Relaxed crystal structures

SrCu2GeSe4 (Ama2), relaxed in r2SCANh:
{"group": "Ama2", "cell": {"a": 10.762, "b": 10.806, "c": 6.565}, "sites": [["Sr", "4a", 0, 0, 0], ["Cu", "8c", 0.1296, 0.2174, 0.4082], ["Ge", "4b", 0.25, 0.3541, 0.9053], ["Se", "4b", 0.25, 0.0512, 0.2464], ["Se", "4b", 0.25, 0.3929, 0.2591], ["Se", "8c", 0.0775, 0.2482, 0.7626]]}

NaCu2PSe4 (I-42m), relaxed in r2SCAN:
{"group": "I-42m", "cell": {"a": 6.098, "c": 9.617}, "sites": [["Na", "2a", 0, 0, 0], ["Cu", "4d", 0, 0.5, 0.25], ["P", "2b", 0, 0, 0.5], ["Se", "8i", 0.2098, 0.2098, 0.3623]]}
